Relaxed structures: amorphous SiO2/HfO2 with an oxide layer of 75% Ra and 25% Po

Each slab has the added oxide between SiO2 below and HfO2 above. Learned potentials melted, quenched and relaxed it. DFT then relaxed only its middle, for up to 12 steps.

A slab (Hf24O106Po2Ra6Si24), relaxed in r2SCAN:
162
Lattice="10.5 0 0 0 10.5 0 0 0 30" pbc="T T F"
O 2.121 7.28 5.241
O 0.8 4.905 5.257
O 3.674 9.359 5.546
O 0.813 2.128 5.603
O 10.127 7.461 5.612
O 4.831 1.484 5.651
O 3.021 3.514 5.718
Si 0.868 6.426 5.825
O 6.137 9.443 5.882
Si 1.425 3.586 6.006
O 0.05 10.174 6.015
Si 4.831 10.38 6.125
Si 3.241 7.932 6.213
Si 4.372 2.923 6.407
O 5.405 4.219 6.391
O 4.287 6.705 6.398
O 6.742 6.724 6.634
Si 9.913 8.779 6.566
Si 0.687 0.964 6.753
O 8.355 8.876 6.796
Si 6.857 8.357 6.878
Si 5.452 5.758 7.004
O 1.055 6.288 7.444
O 2.126 0.716 7.495
O 1.073 3.748 7.581
O 2.691 8.242 7.731
O 4.603 10.493 7.717
O 4.023 2.496 7.95
O 10.264 1.556 7.976
O 0.096 8.623 8.028
Si 3.498 0.993 8.348
Si 1.317 7.613 8.334
O 6.269 8.581 8.364
O 5.309 5.519 8.611
Si 0.381 2.865 8.735
O 1.662 2.42 9.701
O 9.769 3.532 9.669
O 3.386 0.262 9.801
Si 4.293 6.098 9.816
O 1.208 7.433 9.931
O 4.14 7.828 9.899
Si 6.813 8.91 9.867
O 8.242 9.719 9.936
O 2.905 5.44 9.965
Si 4.049 9.36 10.399
O 5.627 9.767 10.645
O 0.485 10.2 10.622
O 7.08 7.551 10.694
Si 9.469 9.657 11.01
O 9.909 5.678 11.068
Si 2.045 2.729 11.233
Si 9.877 4.079 11.191
O 5.165 5.936 11.233
Si 0.371 6.967 11.223
O 3.553 3.239 11.511
O 9.737 8.133 11.498
O 2.989 9.332 11.699
Si 1.613 10.242 11.812
O 0.801 3.586 11.854
Si 6.321 6.809 11.899
O 8.592 3.588 12.025
O 1.993 1.306 12.116
O 9.034 0.043 12.32
O 1.204 6.759 12.592
O 7.298 5.787 12.65
O 6.038 3.387 12.777
Si 4.397 3.468 12.892
O 5.739 7.811 12.97
Si 7.466 4.188 13.075
Po 3.385 6.841 13.068
O 0.884 9.717 13.178
O 3.987 4.878 13.614
Si 9.968 10.441 13.708
O 3.922 2.273 13.889
Ra 6.398 0.263 14.038
O 0.011 1.367 14.211
Ra 9.508 6.758 14.52
Hf 2.046 1.672 14.614
O 7.997 4.183 14.567
O 9.068 9.56 14.704
O 3.266 7.192 14.94
O 2.639 0.123 15.64
O 1.774 3.064 15.822
O 5.976 1.774 16.144
Ra 4.539 4.02 16.364
O 6.913 9.683 16.404
Ra 9.383 2.674 16.487
O 0.222 8.225 16.567
Po 4.75 8.332 16.716
O 10.382 0.255 16.883
Hf 8.905 9.299 16.936
O 8.268 7.226 17.001
Hf 1.547 9.696 17.037
O 5.368 6.579 17.401
O 2.911 8.096 17.496
Hf 6.206 0.773 17.757
O 8.126 0.824 18.139
Ra 0.857 6.005 18.056
O 8.897 4.439 18.377
O 3.149 4.925 18.424
O 5.258 9.516 18.441
Hf 7.615 6.071 18.518
O 6.079 4.615 18.77
O 2.094 10.327 18.833
O 9.289 9.225 18.98
O 5.318 1.967 19.134
Hf 4.504 5.903 19.411
O 10.296 2.178 19.596
O 9.081 6.552 19.761
O 6.396 7.162 19.783
Hf 9.055 0.671 19.946
Ra 2.432 2.535 20.055
O 1.06 7.598 20.108
O 3.89 7.684 20.18
Hf 9.342 3.853 20.327
Hf 6.129 3.329 20.411
Hf 5.702 8.891 20.426
Hf 2.389 9.087 20.361
O 7.846 2.187 20.519
Hf 9.753 8.151 20.577
O 0.53 4.65 20.875
O 4.399 4.564 20.869
O 7.557 4.727 20.934
O 7.538 9.862 20.873
O 0.392 10.041 20.945
O 4.095 10.115 20.967
O 2.338 3.48 22.545
O 5.836 3.482 22.547
O 9.337 3.477 22.549
O 2.338 8.728 22.561
O 5.836 8.73 22.561
O 9.337 8.726 22.559
O 2.338 0.754 22.748
O 2.337 6.007 22.745
O 9.34 6.005 22.746
O 9.338 0.749 22.753
O 5.841 0.755 22.75
O 5.843 6.006 22.75
Hf 0.588 4.892 23.031
Hf 4.089 4.894 23.031
Hf 7.59 4.892 23.034
Hf 0.59 10.14 23.044
Hf 4.088 10.142 23.044
Hf 7.587 10.14 23.046
Hf 2.339 2.231 24.13
Hf 5.839 2.23 24.131
Hf 9.339 2.226 24.133
Hf 2.339 7.473 24.14
Hf 5.84 7.475 24.142
Hf 9.34 7.473 24.14
O 0.591 3.521 24.501
O 4.085 3.522 24.501
O 7.584 3.519 24.503
O 0.589 8.768 24.516
O 4.087 8.768 24.516
O 7.584 8.767 24.517
O 0.589 1.082 24.562
O 4.089 1.083 24.561
O 7.589 1.081 24.566
O 0.588 6.326 24.561
O 4.088 6.327 24.56
O 7.594 6.326 24.564

A slab (Hf24O106Po2Ra6Si24), relaxed in r2SCAN:
162
Lattice="10.5 0 0 0 10.5 0 0 0 30" pbc="T T F"
O 8.537 1.519 5.308
O 7.627 9.33 5.345
O 7.318 6.586 5.41
O 9.685 7.836 5.541
O 8.149 4.062 5.583
O 0.241 3.421 5.651
O 1.026 5.926 5.815
Si 7.677 0.293 6.039
Si 9.214 2.897 5.968
O 5.529 4.662 5.955
Si 8.112 7.9 5.975
Si 7.079 5.138 6.145
O 2.837 4.144 6.202
Si 0.442 7.311 6.393
O 6.146 0.677 6.473
Si 1.261 4.443 6.452
O 1.574 8.473 6.659
Si 4.309 4.074 6.881
O 4.557 2.524 7.193
O 8.451 0.153 7.457
O 9.367 2.627 7.565
O 7.882 7.853 7.596
O 7.405 5.312 7.737
Si 5.653 1.527 7.792
O 10.353 6.924 7.844
O 3.285 7.091 7.957
Si 2.449 8.462 8.043
O 0.984 4.418 8.072
Si 8.473 1.536 8.325
O 4.376 4.827 8.316
O 7.002 2.208 8.395
O 3.362 9.729 8.391
Si 7.291 6.694 8.585
O 5.745 7.101 8.733
Si 4.351 6.326 8.891
O 5.346 0.559 9.038
O 1.446 8.377 9.309
Si 0.134 7.437 9.377
Si 0.753 4.511 9.645
Si 3.981 0.014 9.706
O 8.9 1.303 9.834
O 7.982 6.217 9.963
O 3.298 1.446 10.078
O 9.976 3.655 10.143
O 9.538 8.348 10.123
O 0.535 6.043 10.155
O 2.047 3.779 10.298
O 3.788 6.255 10.405
O 0.831 1.416 10.621
Si 9.915 2.151 10.744
Si 2.182 2.263 10.879
O 4.269 9.755 11.096
O 6.025 5.739 11.51
Ra 6.604 2.191 11.635
Si 7.617 6.047 11.586
Si 8.887 8.828 11.57
Si 4.461 5.787 11.807
O 8.037 10.128 11.755
O 7.963 7.547 12.086
O 9.348 2.236 12.214
O 4.086 4.271 12.273
O 2.336 2.428 12.467
O 8.287 4.929 12.498
O 10.132 8.695 12.669
Si 4.204 10.161 12.754
O 3.953 6.756 12.975
O 4.973 1.003 13.102
O 2.636 10.154 13.111
Si 2.844 3.775 13.221
Po 0.282 6.47 13.167
O 1.702 4.878 13.457
O 4.972 9.002 13.638
Si 9.34 2.071 13.84
Hf 1.008 9.67 14.075
O 9.945 0.618 14.179
Si 4.8 7.467 14.175
O 7.801 2.447 14.278
O 1.38 7.647 14.307
O 6.247 6.808 14.404
O 10.102 3.284 14.583
O 9.466 6.269 14.635
Ra 7.77 9.012 14.572
O 3.329 3.343 14.719
Hf 8.368 4.543 14.972
O 4.214 7.352 15.681
O 6.526 4.598 15.874
O 1.197 9.852 15.923
Ra 5.529 1.908 16.034
Po 1.861 3.796 16.128
Hf 5.806 6.338 16.583
O 7.478 0.029 16.66
O 9.032 4.594 16.781
Ra 10.063 1.16 17.034
O 7.147 7.669 16.991
O 2.271 2.113 17.08
O 3.059 5.016 17.082
Ra 2.293 8.007 17.566
Hf 7.603 9.338 18.243
O 4.554 2.851 18.499
O 4.987 6.17 18.459
O 3.955 10.156 18.635
O 10.288 6.559 18.668
O 9.482 9.695 18.662
Hf 9.111 5.032 18.756
O 9.694 3.084 18.861
Hf 3.173 1.469 19.101
Hf 3.589 4.651 19.147
O 6.679 0.255 19.336
O 1.22 0.944 19.539
O 7.379 5.381 19.629
O 2.28 6.002 19.671
O 6.588 8.274 19.686
O 2.244 3.26 19.835
O 1.484 8.581 20.064
Ra 6.792 2.689 20.238
Hf 5.151 9.802 20.247
Hf 0.37 2.777 20.422
Hf 5.838 6.544 20.364
Hf 0.036 9.878 20.383
Hf 0.657 6.772 20.471
O 4.25 1.105 20.825
O 4.684 4.83 20.812
O 10.041 4.753 20.772
O 4.418 8.042 20.917
O 9.612 1.235 20.971
O 9.613 8.159 20.99
O 5.662 2.947 22.534
O 5.66 6.451 22.537
O 5.66 9.958 22.533
O 0.414 2.942 22.555
O 0.413 6.447 22.558
O 0.414 9.949 22.556
O 3.133 2.949 22.738
O 8.387 2.944 22.742
O 8.387 6.448 22.745
O 3.131 6.451 22.735
O 8.387 9.947 22.74
O 3.131 9.95 22.736
Hf 4.25 1.2 23.017
Hf 9.505 1.196 23.037
Hf 4.249 4.701 23.018
Hf 9.502 4.696 23.04
Hf 4.248 8.202 23.016
Hf 9.503 8.198 23.039
Hf 1.669 2.947 24.137
Hf 6.91 2.945 24.123
Hf 1.669 6.448 24.137
Hf 6.91 6.449 24.124
Hf 1.669 9.948 24.138
Hf 6.91 9.949 24.122
O 0.374 1.2 24.514
O 5.618 1.205 24.494
O 0.372 4.698 24.514
O 5.617 4.702 24.491
O 0.373 8.2 24.514
O 5.618 8.207 24.487
O 2.818 1.197 24.554
O 8.06 1.195 24.556
O 2.816 4.7 24.552
O 8.056 4.695 24.555
O 2.817 8.198 24.553
O 8.057 8.199 24.557

A slab (Hf24O106Po2Ra6Si24), relaxed in r2SCAN:
162
Lattice="10.5 0 0 0 10.5 0 0 0 30" pbc="T T F"
O 0.289 7.352 5.419
O 8.168 8.371 5.417
O 5.524 9.154 5.548
O 7.539 0.433 5.577
O 8.546 5.795 5.626
O 2.95 8.216 5.623
O 7.878 3.098 5.952
Si 9.219 7.242 5.951
Si 7.068 9.426 6.019
O 3.415 0.221 6.279
O 9.895 1.526 6.346
O 10.325 4.081 6.324
Si 1.636 7.568 6.345
Si 4.06 9.236 6.278
Si 8.732 4.411 6.445
Si 8.265 1.59 6.454
O 1.94 2.366 6.472
Si 0.412 2.685 6.888
O 2.099 6.208 7.118
Si 2.875 1.327 7.323
O 1.203 8.597 7.535
O 9.375 7.399 7.569
O 7.112 9.356 7.651
O 4.313 8.902 7.829
O 7.849 1.303 8.033
O 4.19 2.051 7.969
O 8.316 4.594 7.989
Si 10.303 8.498 8.332
O 9.588 9.929 8.283
O 1.874 0.763 8.513
O 0.317 2.795 8.517
O 5.764 4.244 8.518
O 3.12 4.274 8.543
Si 2.657 5.803 8.592
Si 8.041 10.284 8.618
Si 4.426 3.384 8.871
O 3.954 6.67 9.048
Si 7.203 4.678 9.161
Si 4.009 8.285 9.318
Si 1.004 1.701 9.526
O 1.404 5.841 9.568
O 7.005 6.186 9.832
O 10.307 7.949 9.848
O 2.528 8.641 9.955
O 7.569 10.202 10.098
O 10.365 0.975 10.441
O 7.801 3.809 10.417
O 4.464 3.111 10.465
Si 0.34 6.551 10.504
O 2.069 2.176 10.62
O 4.982 8.706 10.582
O 9.712 5.508 10.823
Si 6.857 6.655 11.38
Si 3.344 2.595 11.534
Si 1.988 8.468 11.477
Si 8.67 4.537 11.593
Si 7.602 9.824 11.632
O 7.431 8.174 11.695
O 1.13 7.126 11.792
Si 10.471 0.339 11.937
O 5.328 6.621 11.945
O 1.177 9.753 11.963
Si 4.827 8.169 12.205
O 4.058 1.327 12.325
O 7.68 5.629 12.347
O 9.083 10.058 12.259
O 6.569 0.287 12.372
O 2.663 3.656 12.538
O 3.239 8.33 12.479
O 9.405 3.685 12.706
O 6.097 2.926 12.968
O 0.372 1.292 13.143
Si 5.585 1.436 13.072
O 5.468 8.679 13.575
Hf 0.52 3.137 13.914
Po 3.29 4.963 14.3
O 1.273 5.07 14.297
O 5.339 0.973 14.603
Ra 2.764 10.356 14.556
Po 7.723 8.338 14.685
Ra 7.26 3.967 14.934
O 2.14 2.527 14.992
O 3.237 6.887 15.069
O 6.588 6.774 15.347
O 9.839 3.143 15.485
O 9.205 7.769 15.897
Hf 4.826 7.459 16.11
O 7.283 9.496 16.321
O 7.511 1.773 16.417
O 3.612 4.483 16.363
O 4.668 9.303 16.386
O 10.27 10.461 16.535
Hf 5.813 0.567 16.585
Ra 0.295 5.829 16.733
O 3.764 1.131 16.789
Hf 2.726 2.689 16.891
Hf 9.469 1.73 17.037
Hf 9.129 9.065 17.628
O 0.955 2.364 17.678
O 4.697 6.84 17.925
O 5.978 4.418 18.018
O 8.804 0.344 18.525
O 5.712 0.767 18.531
O 2.1 5.511 18.548
O 8.882 5.675 18.519
Hf 4.11 5.078 18.649
O 8.996 2.911 18.81
O 10.478 8.019 18.777
O 3.744 3.05 18.991
O 7.863 8.32 19.019
Ra 1.702 10.393 19.018
Hf 7.502 4.369 19.181
O 2.814 8.326 19.667
Hf 8.903 6.975 20.026
Ra 5.401 8.611 20.017
Hf 5.178 1.774 20.116
Hf 8.51 1.411 20.206
Ra 1.094 3.299 20.201
Hf 1.897 6.785 20.154
O 6.91 2.916 20.393
O 3.582 5.712 20.614
O 7.255 5.837 20.585
O 3.719 0.586 20.707
O 10.372 0.818 20.726
O 0.076 5.919 20.724
O 6.891 0.406 20.778
O 1.782 1.896 22.359
O 5.279 1.892 22.358
O 8.782 1.89 22.358
O 1.775 7.144 22.354
O 5.281 7.141 22.356
O 8.784 7.141 22.356
O 1.78 4.617 22.549
O 5.282 4.616 22.549
O 8.781 4.612 22.545
O 5.281 9.866 22.548
O 8.781 9.865 22.547
O 1.782 9.869 22.55
Hf 0.032 0.485 22.841
Hf 3.532 0.486 22.842
Hf 7.032 0.483 22.84
Hf 0.03 5.735 22.838
Hf 3.531 5.733 22.837
Hf 7.033 5.732 22.838
Hf 1.78 3.15 23.942
Hf 5.281 3.148 23.941
Hf 8.781 3.148 23.94
Hf 1.779 8.398 23.938
Hf 5.28 8.398 23.938
Hf 8.781 8.397 23.939
O 0.031 1.858 24.313
O 3.532 1.858 24.314
O 7.03 1.857 24.31
O 0.03 7.106 24.312
O 3.527 7.108 24.305
O 7.033 7.107 24.308
O 0.029 4.299 24.367
O 3.53 4.3 24.367
O 7.032 4.299 24.368
O 0.03 9.549 24.368
O 3.531 9.548 24.367
O 7.03 9.548 24.367

A slab (Hf24O106Po2Ra6Si24), relaxed in r2SCAN:
162
Lattice="10.5 0 0 0 10.5 0 0 0 30" pbc="T T F"
O 8.62 4.161 5.156
O 5.714 4.137 5.348
O 0.747 5.16 5.314
O 2.702 7.331 5.441
O 5.277 7.773 5.627
O 3.892 2.138 5.776
Si 7.195 4.681 5.826
O 7.341 6.293 5.765
Si 10.064 4.243 5.975
Si 2.022 5.938 6.03
O 3.81 9.864 5.953
O 3.202 4.806 6.064
Si 4.367 3.67 6.198
Si 3.845 8.242 6.195
O 0.061 2.708 6.324
O 7.486 8.92 6.413
Si 6.628 7.547 6.481
O 9.301 0.423 6.594
Si 3.911 0.792 6.734
Si 8.727 9.537 7.245
O 9.757 8.275 7.327
Si 9.943 1.676 7.449
O 7.202 4.192 7.364
O 9.688 4.899 7.427
O 1.394 6.51 7.413
O 2.667 0.768 7.744
O 5.21 1.019 7.729
O 4.679 3.568 7.788
O 3.847 7.892 7.799
O 6.277 7.185 8.048
Si 0.535 7.675 8.133
Si 8.517 4.153 8.284
O 8.979 2.593 8.4
O 1.433 8.998 8.377
O 0.371 0.977 8.58
Si 5.148 2.332 8.716
O 8.257 10.079 8.695
Si 1.675 0.043 8.781
Si 4.896 7.31 8.906
O 6.559 2.462 9.485
O 0.014 7.132 9.529
O 4.244 5.964 9.588
O 8.296 4.679 9.771
O 4.036 2.292 9.891
O 4.887 8.412 10.093
O 2.229 0.134 10.261
Si 8.175 9.791 10.316
O 7.725 8.282 10.564
O 6.928 0.205 10.843
Si 6.949 1.822 10.944
O 1.806 5.773 10.881
Si 3.431 5.71 10.983
Si 0.456 6.705 11.013
O 9.552 9.962 11.211
O 8.485 2.057 11.324
Si 8.242 5.175 11.332
Po 10.427 2.634 11.413
O 6.924 6.124 11.415
Si 4.205 2.691 11.457
O 9.743 5.811 11.534
O 3.821 4.271 11.641
Si 4.548 8.36 11.678
Si 2.569 0.25 11.828
O 5.729 2.345 11.911
O 0.72 8.013 11.923
O 3.788 6.94 11.996
Si 7.254 7.616 11.98
O 3.089 1.754 12.176
O 3.676 9.622 12.159
O 5.901 8.343 12.526
Si 10.471 9.385 12.493
O 1.197 0.015 12.62
O 8.149 4.185 12.565
O 8.348 7.62 13.083
O 0.223 3.212 13.239
O 9.966 9.304 13.983
Hf 9.126 4.458 14.366
O 10.482 5.946 14.512
Ra 2.516 6.094 14.851
Hf 9.181 7.537 14.982
O 4.107 1.211 15.091
O 7.975 5.801 15.216
Po 4.447 9.807 15.311
O 9.061 2.919 15.477
O 2.509 9.053 15.648
Ra 0.798 1.308 15.788
O 7.947 8.3 16.332
O 0.072 8.098 16.47
O 2.43 4.495 16.737
Ra 7.164 1.829 17.025
O 5.437 9.895 17.003
O 9.348 0.359 17.229
O 3.169 7.057 17.473
Hf 1.74 8.415 17.503
Ra 6.586 6.142 17.623
Hf 9.068 9.021 17.826
O 2.394 10.285 18.082
Hf 2.482 5.352 18.438
O 8.294 4.359 18.549
O 0.871 6.649 18.828
O 8.619 7.146 18.947
O 0.932 4.151 19.141
O 0.433 9.05 19.11
O 7.733 9.527 19.212
O 4.265 4.747 19.334
Hf 9.692 5.316 19.495
O 5.632 1.842 19.585
Ra 4.854 9.674 19.557
Hf 1.547 0.211 19.828
O 0.131 1.507 20.128
O 2.773 1.777 20.343
O 6.047 7.077 20.345
Hf 4.478 3.001 20.591
O 2.804 6.866 20.568
Ra 8.091 1.464 20.684
Hf 1.081 3.111 20.831
Hf 0.899 7.785 20.783
Hf 7.971 8.142 20.753
Hf 4.558 6.033 21.037
O 9.714 6.676 21.079
O 9.816 4.049 21.211
O 2.262 9.45 21.167
O 9.678 9.248 21.345
O 2.786 4.199 21.372
O 5.829 4.319 21.353
O 6.542 9.501 21.433
O 0.947 2.789 22.944
O 4.445 2.795 22.941
O 7.953 2.789 22.944
O 4.449 8.043 22.949
O 0.95 8.038 22.951
O 7.958 8.038 22.952
O 0.946 0.066 23.147
O 4.447 0.068 23.141
O 7.95 0.065 23.145
O 0.948 5.317 23.145
O 4.45 5.321 23.137
O 7.95 5.318 23.141
Hf 2.699 4.207 23.425
Hf 6.198 4.208 23.424
Hf 9.699 4.204 23.429
Hf 2.696 9.455 23.434
Hf 6.197 9.456 23.433
Hf 9.699 9.453 23.438
Hf 0.946 1.544 24.532
Hf 4.446 1.544 24.526
Hf 7.948 1.542 24.53
Hf 0.95 6.79 24.536
Hf 4.451 6.791 24.531
Hf 7.952 6.788 24.535
O 2.696 2.839 24.9
O 6.195 2.838 24.896
O 9.697 2.838 24.905
O 2.698 8.087 24.908
O 6.2 8.087 24.905
O 9.702 8.085 24.914
O 2.697 0.398 24.956
O 6.195 0.398 24.954
O 9.696 0.396 24.96
O 2.703 5.644 24.953
O 6.199 5.645 24.952
O 9.698 5.643 24.957

A slab (Hf24O106Po2Ra6Si24), relaxed in r2SCAN:
162
Lattice="10.5 0 0 0 10.5 0 0 0 30" pbc="T T F"
O 3.919 6.022 5.343
O 6.755 5.609 5.353
O 9.316 6.219 5.36
O 10.026 8.776 5.359
O 8.464 3.611 5.527
O 1.366 6.71 5.525
O 8.96 0.891 5.742
Si 8.218 5.173 5.926
Si 10.4 7.28 5.927
O 2.693 2.35 6.04
Si 5.292 5.45 6.026
O 5.055 3.831 6.094
O 0.951 0.298 6.207
Si 9.948 10.167 6.209
Si 8.991 2.382 6.446
Si 2.692 6.386 6.377
O 4.995 1.237 6.734
Si 4.161 2.634 6.711
O 0.071 2.704 6.718
Si 1.38 1.749 6.805
O 3.12 7.67 7.271
O 5.299 9.043 7.345
O 5.401 6.365 7.393
O 2.547 5.173 7.47
O 8.339 5.241 7.545
O 10.437 7.407 7.558
O 9.418 9.768 7.708
O 8.08 2.36 7.8
Si 5.199 0.071 7.86
Si 4.609 7.704 7.928
O 3.86 3.095 8.233
O 1.715 1.569 8.368
O 6.625 0.3 8.568
Si 9.597 8.398 8.557
O 3.906 0.121 8.838
Si 3.162 4.442 8.798
O 8.208 7.57 8.827
O 1.632 9.285 8.765
Si 8.342 5.941 8.986
Si 2.259 0.167 9.126
Si 7.402 1.671 9.079
O 4.932 7.656 9.538
O 4.245 5.308 9.623
O 6.878 5.549 9.58
O 6.394 2.743 9.812
O 2.144 4.116 10.031
O 9.435 5.515 10.092
Si 5.511 6.187 10.075
O 10.001 8.727 10.08
O 8.501 1.348 10.225
Ra 1.814 7.222 10.666
O 2.085 0.334 10.765
O 4.159 2.783 11.059
Si 5.745 2.708 11.318
Si 2.843 3.67 11.505
Si 9.291 8.734 11.546
Si 9.22 5.875 11.722
O 5.706 6.364 11.658
O 8.504 7.341 11.729
Si 8.122 0.992 11.782
O 8.148 9.851 11.784
O 6.499 1.373 11.952
Po 5.04 9.307 11.976
Si 2.38 0.844 12.251
O 1.993 2.459 12.252
O 5.918 3.865 12.449
O 0.116 5.707 12.42
O 3.466 8.249 12.421
O 2.955 4.897 12.485
O 8.058 5.012 12.454
O 0.051 8.8 12.516
O 3.977 0.531 12.591
Si 6.47 5.374 12.762
O 9.053 1.578 12.913
O 1.66 0.334 13.608
O 6.008 8.896 13.603
Ra 10.48 3.496 13.926
O 6.186 6.084 14.147
Po 10.281 9.953 14.377
Ra 2.986 6.677 14.573
Ra 3.972 0.989 15.281
Hf 6.65 7.879 15.331
O 0.622 8.32 15.296
O 8.57 9.087 15.557
O 0.099 0.719 16.07
O 8.049 6.652 16.137
O 5.924 9.864 16.05
O 4.909 7.502 16.212
O 2.393 2.596 16.449
Hf 9.672 7.62 16.607
O 9.94 3.307 16.696
O 0.232 5.844 16.833
Hf 0.857 1.994 17.334
O 2.903 9.615 17.376
Ra 7.852 0.443 17.488
Hf 4.904 9.061 17.588
Si 10.177 4.598 17.664
O 6.958 8.548 18.094
O 10.261 8.376 18.398
O 5.253 0.445 18.528
O 8.931 4.792 18.668
O 0.777 3.903 18.784
O 0.507 0.681 18.92
Hf 1.71 9.444 18.956
O 4.835 7.661 19.058
Ra 5.751 4.345 19.484
O 1.821 7.577 19.708
O 8.646 2.316 20.022
O 3.275 2.429 19.982
Hf 6.875 8.084 20.015
O 3.303 5.47 20.247
O 8.429 6.829 20.213
O 8.372 9.698 20.155
O 3.189 9.682 20.257
Hf 4.628 0.776 20.382
Hf 9.569 4.016 20.442
Hf 10.223 7.582 20.355
Hf 9.63 0.602 20.516
Hf 2.177 3.922 20.451
Hf 3.715 7.444 20.602
O 0.413 5.669 20.929
O 5.812 2.256 20.982
O 0.527 2.665 21.014
O 5.763 6.41 20.976
O 0.433 9.467 20.951
O 5.733 9.485 20.994
O 4.435 0.706 22.59
O 9.685 0.711 22.588
O 4.439 4.207 22.591
O 9.688 4.212 22.59
O 4.441 7.712 22.593
O 9.692 7.704 22.591
O 1.71 0.706 22.784
O 6.959 0.707 22.787
O 1.714 4.207 22.786
O 6.963 4.208 22.785
O 1.718 7.706 22.785
O 6.966 7.705 22.786
Hf 0.596 2.457 23.072
Hf 5.845 2.458 23.074
Hf 0.598 5.957 23.075
Hf 5.849 5.956 23.075
Hf 0.598 9.455 23.071
Hf 5.846 9.455 23.075
Hf 3.181 0.705 24.173
Hf 8.43 0.707 24.172
Hf 3.181 4.204 24.175
Hf 8.433 4.207 24.174
Hf 3.184 7.705 24.176
Hf 8.435 7.706 24.175
O 4.472 2.456 24.543
O 9.723 2.459 24.541
O 4.476 5.954 24.544
O 9.726 5.956 24.546
O 4.476 9.457 24.548
O 9.725 9.459 24.539
O 2.032 2.454 24.601
O 7.282 2.458 24.602
O 2.034 5.957 24.604
O 7.286 5.956 24.604
O 2.034 9.454 24.6
O 7.284 9.455 24.601

A slab (Hf24O106Po2Ra6Si24), relaxed in r2SCAN:
162
Lattice="10.5 0 0 0 10.5 0 0 0 30" pbc="T T F"
O 9.346 1.275 5.339
O 10.116 6.56 5.324
O 10.09 9.16 5.255
O 9.196 4.045 5.47
O 2.081 8.043 5.564
Si 0.441 7.893 5.836
O 7.469 5.895 6.005
Si 9.2 10.285 6.03
Si 9.087 5.543 6.115
O 7.614 9.796 6.127
O 4.703 9.292 6.154
O 5.853 1.203 6.321
Si 9.341 2.633 6.259
O 4.55 5.86 6.311
Si 3.198 8.731 6.636
Si 6.062 10.117 6.666
O 5.995 3.833 6.782
Si 6.083 5.442 6.778
O 8.076 2.392 7.239
O 0.166 2.857 7.161
O 2.293 9.936 7.23
Si 6.465 2.39 7.264
O 10.027 10.475 7.436
Si 3.392 6.002 7.512
O 0.282 7.858 7.477
O 1.754 5.787 7.579
O 9.614 5.577 7.692
O 3.493 7.612 7.789
Si 1.002 10.329 8.13
O 6.267 6.156 8.221
Si 0.398 6.431 8.288
O 6.15 9.936 8.282
O 3.85 4.76 8.482
O 1.461 1.271 8.711
Si 0.568 2.601 8.703
O 6.029 2.026 8.781
O 8.336 7.838 9.055
O 1.447 3.787 9.334
O 0.388 9.405 9.412
Si 6.298 0.558 9.459
Si 7.142 6.743 9.512
O 9.719 2.421 9.6
Si 2.946 4.309 9.771
O 0.131 6.85 9.821
Si 9.728 8.287 9.883
O 7.777 0.7 10.257
O 5.974 7.654 10.3
O 5.153 0.289 10.526
O 2.618 5.794 10.466
O 7.604 5.637 10.571
O 3.781 3.383 10.706
Si 9.144 1.501 10.774
O 10.3 0.54 11.384
O 9.205 8.509 11.383
O 2.619 10.35 11.495
Ra 6.033 3.591 11.693
Si 5.466 7.554 11.816
Si 4.232 10.469 11.848
O 8.665 2.463 12.031
Si 2.904 5.998 12.028
Si 1.294 0.572 12.083
O 1.653 2.143 12.057
O 4.562 6.232 12.203
O 4.662 8.903 12.192
O 2.315 4.674 12.757
Ra 9.55 6.241 12.803
O 2.185 7.21 12.795
O 6.802 7.577 12.827
Po 7.559 9.503 12.853
O 4.683 0.983 12.969
Si 1.752 3.242 13.214
Si 9.176 2.761 13.603
O 0.139 3.517 13.583
O 1.019 10.484 13.595
O 9.247 9.107 13.913
O 9.265 1.255 14.225
O 8.156 3.781 14.262
O 2.526 2.764 14.517
Si 10.144 10.383 14.472
O 6.603 9.716 14.586
Hf 2.645 7.46 14.766
O 4.046 8.678 15.327
O 3.292 5.745 15.399
O 8.887 6.343 15.515
Ra 4.556 1.194 15.647
O 0.937 7.662 15.569
Hf 5.96 8.336 15.983
O 10.26 10.036 16.015
O 6.141 6.331 16.128
Po 1.506 3.671 16.312
O 6.162 3.675 16.25
Hf 7.884 4.788 16.28
O 0.897 1.823 16.566
Hf 4.685 4.965 16.632
Hf 9.765 7.777 16.689
O 7.819 8.465 16.748
O 9.591 3.899 16.885
O 3.414 3.338 17.038
Hf 10.103 0.72 17.739
O 5.613 9.32 17.663
O 8.078 0.835 18.11
O 10.275 6.533 18.148
O 9.559 9.177 18.311
O 1.488 4.348 18.387
O 4.338 5.589 18.431
O 7.909 5.093 18.461
Hf 7.507 9.46 18.5
O 1.133 0.191 18.823
Hf 10.021 4.584 18.768
O 10.131 2.456 19.279
O 4.843 2.73 19.533
Hf 3.264 4.122 19.468
O 7.264 7.945 19.824
Ra 7.461 2.451 20.177
Ra 4.483 7.659 20.206
Ra 0.605 8.183 20.236
Hf 7.709 6.103 20.279
Hf 0.84 1.275 20.45
O 2.478 2.491 20.453
Hf 4.179 1.18 20.553
O 5.862 0.112 20.68
O 9.489 5.198 20.701
O 2.773 5.365 20.849
O 6.144 5.247 20.902
O 2.635 10.377 20.914
O 9.803 0.039 20.954
O 0.861 1.325 22.555
O 4.372 1.319 22.559
O 7.872 1.324 22.557
O 0.856 6.572 22.552
O 4.372 6.569 22.554
O 7.86 6.575 22.555
O 0.861 4.048 22.746
O 4.364 4.043 22.744
O 7.862 4.048 22.748
O 0.867 9.299 22.742
O 4.369 9.296 22.747
O 7.868 9.297 22.752
Hf 2.613 5.162 23.033
Hf 6.113 5.166 23.038
Hf 9.61 5.167 23.036
Hf 2.617 10.415 23.039
Hf 6.12 10.415 23.041
Hf 9.617 10.419 23.039
Hf 0.862 2.582 24.137
Hf 4.365 2.581 24.139
Hf 7.864 2.581 24.138
Hf 0.863 7.832 24.132
Hf 4.366 7.829 24.136
Hf 7.866 7.829 24.14
O 2.614 1.29 24.506
O 6.121 1.291 24.51
O 9.617 1.291 24.513
O 2.614 6.539 24.498
O 6.115 6.539 24.512
O 9.611 6.54 24.508
O 2.613 3.731 24.563
O 6.11 3.732 24.567
O 9.612 3.733 24.565
O 2.614 8.979 24.564
O 6.114 8.981 24.569
O 9.62 8.982 24.565
